Relaxed structures from a DFT study of Mn on Al's site at the antiphase boundary on (110) in AlAs (F-43m)

They can include metastable forms and reference structures, such as a clean host or a free molecule. Learned potentials proposed many of the starting structures, and made any amorphous part.

A guest at one site (Al107As108Mn, charge -1, net moment 5 μB), relaxed in r2SCAN:
216
Lattice="0 11.3577 0 -12.0466 0 0 0 0 36.3408" pbc="T T T"
Al -10.039 3.056 0.906
Al -6.023 3.056 0.906
Al -2.008 3.056 0.906
As -8.031 4.476 0.89
As -4.016 4.476 0.89
As 0 4.475 0.888
Al -10.039 8.735 0.906
Al -6.023 8.735 0.906
Al -2.008 8.735 0.906
As -8.031 10.154 0.889
As -4.016 10.154 0.889
As 0 10.155 0.89
Al -8.031 0.219 2.89
Al -4.016 0.219 2.89
Al 0 0.219 2.891
As -10.039 1.637 2.923
As -6.024 1.638 2.924
As -2.008 1.637 2.923
Al -8.032 5.898 2.891
Al -4.015 5.898 2.891
Al 0 5.898 2.888
As -10.039 7.316 2.923
As -6.024 7.315 2.924
As -2.008 7.316 2.923
Al -10.039 3.077 4.934
Al -6.024 3.079 4.934
Al -2.008 3.077 4.934
As -8.032 4.484 4.882
As -4.015 4.484 4.882
As 0 4.483 4.875
Al -10.039 8.758 4.933
Al -6.024 8.756 4.934
Al -2.008 8.758 4.933
As -8.031 10.163 4.88
As -4.016 10.163 4.88
As 0 10.163 4.88
As -10.039 1.544 6.893
As -6.024 1.547 6.893
As -2.009 1.544 6.892
As -10.04 7.227 6.891
As -6.023 7.225 6.893
As -2.007 7.227 6.891
Al -8.03 0.084 6.988
Al -4.017 0.084 6.988
Al 0 0.084 6.989
Al -8.033 5.766 6.989
Al -4.014 5.766 6.989
Al 0 5.764 6.98
Al -8.035 4.179 8.971
Al -4.012 4.179 8.972
Al 0 4.176 8.957
Al -8.03 9.857 8.971
Al -4.017 9.857 8.971
Al 0 9.858 8.974
As -10.04 2.716 9.057
As -6.024 2.724 9.056
As -2.007 2.716 9.057
As -10.038 8.397 9.058
As -6.024 8.393 9.06
As -2.009 8.397 9.058
Al -10.039 1.189 11.037
Al -6.023 1.193 11.028
Al -2.008 1.189 11.037
As 0 5.45 11.048
Al -6.023 6.849 11.025
Al -10.043 6.86 11.027
Al -2.004 6.86 11.027
As -8.035 5.45 11.072
As -4.012 5.45 11.072
As -8.027 11.143 11.064
As -4.02 11.143 11.064
As 0 11.14 11.07
As -10.045 2.623 13.036
As -6.024 2.625 13.032
As -2.002 2.623 13.036
As -10.031 8.316 13.012
As -6.024 8.287 13.019
As -2.016 8.316 13.012
Al -8.038 4.036 13.077
Al -4.009 4.036 13.077
Al 0 4.065 13.072
Al -8.021 9.715 13.054
Al -4.026 9.715 13.054
Al 0 9.722 13.068
As 0 5.496 15.021
Al -10.057 6.881 15.03
Al -6.023 6.862 15.049
Al -1.99 6.881 15.03
As -8.023 11.122 15.05
As -4.024 11.122 15.05
Al -10.024 1.194 15.068
Al -6.023 1.193 15.055
Al -2.023 1.194 15.068
As -8.04 5.461 15.067
As -4.007 5.461 15.067
As 0 11.143 15.06
As -10.007 2.586 17.06
As -6.023 2.624 17.06
As -2.04 2.586 17.06
Al -8.046 4.009 17.06
Al -4.001 4.01 17.06
Mn 0 4.04 17.06
As -10.04 8.293 17.06
As -6.023 8.289 17.06
As -2.007 8.293 17.06
Al -8.033 9.708 17.06
Al -4.014 9.709 17.06
Al 0 9.716 17.06
Al -10.024 1.194 19.051
Al -6.023 1.193 19.064
Al -2.023 1.195 19.051
As -8.04 5.461 19.052
As -4.007 5.461 19.053
As 0 5.496 19.098
Al -10.057 6.881 19.09
Al -6.024 6.862 19.071
Al -1.99 6.881 19.09
As -8.022 11.122 19.07
As -4.024 11.122 19.07
As 0 11.143 19.059
Al -8.038 4.036 21.043
Al -4.009 4.036 21.043
Al 0 4.065 21.048
As -10.046 2.623 21.083
As -6.024 2.625 21.087
As -2.001 2.623 21.084
As -10.031 8.316 21.108
As -6.023 8.287 21.1
As -2.016 8.316 21.108
Al -8.02 9.715 21.066
Al -4.026 9.715 21.066
Al 0 9.722 21.051
As -8.035 5.45 23.047
As -4.012 5.45 23.047
As 0 11.14 23.05
Al -10.039 1.189 23.083
Al -6.023 1.193 23.092
Al -2.008 1.189 23.083
As 0 5.45 23.071
Al -6.023 6.849 23.095
Al -10.042 6.86 23.093
Al -2.004 6.86 23.093
As -8.027 11.143 23.055
As -4.02 11.143 23.055
As -10.04 2.716 25.062
As -6.023 2.724 25.064
As -2.007 2.716 25.062
Al -8.035 4.179 25.148
Al -4.012 4.179 25.148
As -10.038 8.397 25.062
As -6.023 8.393 25.06
As -2.009 8.397 25.062
Al -8.03 9.857 25.148
Al -4.017 9.857 25.148
Al 0 9.858 25.145
Al 0 4.176 25.163
Al -8.03 0.085 27.132
Al -4.017 0.085 27.132
Al 0 0.084 27.13
Al -8.033 5.766 27.13
Al -4.014 5.766 27.13
Al 0 5.764 27.14
As -10.038 1.544 27.227
As -6.023 1.547 27.226
As -2.008 1.544 27.227
As -10.039 7.227 27.228
As -6.023 7.225 27.227
As -2.007 7.227 27.228
Al -10.039 3.077 29.186
Al -6.023 3.079 29.185
Al -2.008 3.077 29.186
As -8.032 4.484 29.238
As -4.015 4.484 29.238
As 0 4.483 29.245
Al -10.039 8.758 29.187
Al -6.023 8.756 29.186
Al -2.008 8.758 29.187
As -8.031 10.163 29.24
As -4.016 10.163 29.24
As 0 10.163 29.239
Al -8.031 0.219 31.229
Al -4.016 0.219 31.229
Al 0 0.219 31.229
As -10.039 1.637 31.196
As -6.023 1.638 31.196
As -2.008 1.637 31.196
Al -8.031 5.898 31.228
Al -4.015 5.898 31.228
Al 0 5.898 31.232
As -10.039 7.316 31.196
As -6.023 7.315 31.196
As -2.008 7.316 31.196
Al -10.039 3.056 33.214
Al -6.023 3.057 33.213
Al -2.008 3.056 33.214
As -8.031 4.476 33.23
As -4.016 4.476 33.23
As 0 4.475 33.232
Al -10.039 8.735 33.213
Al -6.023 8.735 33.213
Al -2.008 8.735 33.214
As -8.031 10.154 33.23
As -4.016 10.154 33.23
As 0 10.155 33.23
Al -8.031 0.216 35.23
Al -4.016 0.216 35.23
Al 0 0.216 35.23
As -10.039 1.638 35.23
As -6.023 1.638 35.23
As -2.008 1.638 35.23
Al -8.031 5.895 35.23
Al -4.016 5.895 35.23
Al 0 5.895 35.23
As -10.039 7.317 35.23
As -6.023 7.317 35.23
As -2.008 7.317 35.23
